Relaxed point defects in TmBa2Cu3O6 (P4/mmm)

Each is one defect in a periodic cell, named by the atoms that it adds and removes. Nearby atoms may have rearranged, and its site needn't be the most stable one. Unless it was free, the lattice is the bulk crystal's, which may come from another functional.

One interstitial O atom (Ba4Cu6O13Tm2), relaxed in r2SCAN with the lattice free:
25
Lattice="3.871 -3.8085 0.0013 3.871 3.8085 -0.0013 0 -0.0043 11.8023" pbc="T T T"
Cu 3.902 -0.002 0.047
O 5.773 -0.003 0.047
Cu 7.645 -0.004 0.047
O 0.137 -0.001 1.837
O 3.668 -0.001 1.837
Ba 5.773 -1.844 2.323
Ba 5.773 1.843 2.324
Cu 3.829 -0.003 4.393
Cu 7.717 -0.003 4.393
O 5.773 0.038 4.544
O 3.883 -1.907 4.563
O 1.902 -0.046 4.568
O 3.793 1.901 4.561
Tm 5.773 -1.914 5.945
Tm 5.773 1.904 5.952
O 3.793 -1.911 7.335
O 1.902 0.036 7.328
O 3.883 1.898 7.334
O 5.773 -0.048 7.353
Cu 3.829 -0.006 7.504
Cu 7.718 -0.006 7.504
Ba 5.773 -1.852 9.573
Ba 5.773 1.835 9.574
O 0.137 -0.008 10.059
O 3.668 -0.008 10.059
